Relaxed crystal structures

Ti2Ta2O9 (C2/c), relaxed in r2SCAN:
{"group": "C2/c", "cell": {"a": 23.608, "b": 4.768, "c": 5.496, "beta": 108.99}, "sites": [["Ta", "8f", 0.078, 0.2437, 0.2966], ["Ti", "8f", 0.1954, 0.2706, 0.7885], ["O", "4e", 0, 0.0926, 0.25], ["O", "8f", 0.0604, 0.443, -0.0058], ["O", "8f", 0.1164, 0.0674, 0.6695], ["O", "8f", 0.164, 0.429, 0.4367], ["O", "8f", 0.2269, 0.0693, 0.1088]]}

La2W2O9 (Pbcn), relaxed in r2SCAN:
{"group": "Pbcn", "cell": {"a": 23.466, "b": 5.58, "c": 5.578}, "sites": [["La", "8d", 0.1954, 0.2422, 0.1541], ["W", "8d", 0.0756, 0.253, 0.6459], ["O", "4c", 0, 0.6817, 0.25], ["O", "8d", 0.0621, 0.0504, 0.4105], ["O", "8d", 0.0921, 0.4789, 0.9799], ["O", "8d", 0.1485, 0.1695, 0.7164], ["O", "8d", 0.2542, -0.0013, 0.4116]]}

W2O3(BO3)2 (R-3c), relaxed in r2SCAN:
{"group": "R-3c", "cell": {"a": 4.995, "c": 43.333}, "sites": [["W", "12c", 0, 0, 0.0567], ["B", "12c", 0, 0, 0.3011], ["O", "18e", 0.4104, 0, 0.25], ["O", "36f", 0.9097, 0.6923, 0.3008]]}

Ge2Sb2O9 (C2/c), relaxed in r2SCAN:
{"group": "C2/c", "cell": {"a": 23.025, "b": 4.647, "c": 5.36, "beta": 108.7}, "sites": [["Sb", "8f", 0.078, 0.2581, 0.3092], ["Ge", "8f", 0.1964, 0.2551, 0.7756], ["O", "4e", 0, 0.0737, 0.25], ["O", "8f", 0.0562, 0.4064, -0.036], ["O", "8f", 0.1179, 0.0776, 0.6696], ["O", "8f", 0.1662, 0.4255, 0.4416], ["O", "8f", 0.2264, 0.0719, 0.1093]]}

Ge2Ta2O9 (C2/c), relaxed in r2SCAN:
{"group": "C2/c", "cell": {"a": 23.249, "b": 4.669, "c": 5.405, "beta": 109.8}, "sites": [["Ta", "8f", 0.0787, 0.2427, 0.2819], ["Ge", "8f", 0.1969, 0.2621, 0.7726], ["O", "4e", 0, 0.0868, 0.25], ["O", "8f", 0.0592, 0.4317, -0.0311], ["O", "8f", 0.1201, 0.0784, 0.6678], ["O", "8f", 0.1654, 0.4291, 0.4362], ["O", "8f", 0.2265, 0.0696, 0.1058]]}

Ta2Te2O9 (Pbcn), relaxed in r2SCAN:
{"group": "Pbcn", "cell": {"a": 22.986, "b": 5.31, "c": 5.694}, "sites": [["Te", "8d", 0.1932, 0.2568, 0.0544], ["Ta", "8d", 0.0783, 0.2519, 0.7006], ["O", "4c", 0, 0.6417, 0.25], ["O", "8d", 0.0715, 0.0195, 0.4606], ["O", "8d", 0.1065, 0.4725, 1.0055], ["O", "8d", 0.1659, 0.1775, 0.7497], ["O", "8d", 0.2609, -0.0316, 0.4398]]}

Hf2Ta2O9 (Ima2), relaxed in r2SCAN:
{"group": "Ima2", "cell": {"a": 20.926, "b": 4.821, "c": 5.351}, "sites": [["Ta", "4a", 0, 0, 0.19], ["Ta", "4b", 0.25, 0.9932, 0.2166], ["Hf", "8c", 0.1316, 0.9843, 0.8106], ["O", "8c", 0.044, 0.2792, 0.3794], ["O", "8c", 0.0697, 0.7579, 0.0834], ["O", "8c", 0.1567, 0.351, 0.6571], ["O", "8c", 0.1926, 0.8104, 0.5055], ["O", "4b", 0.25, 0.3551, 0.3713]]}
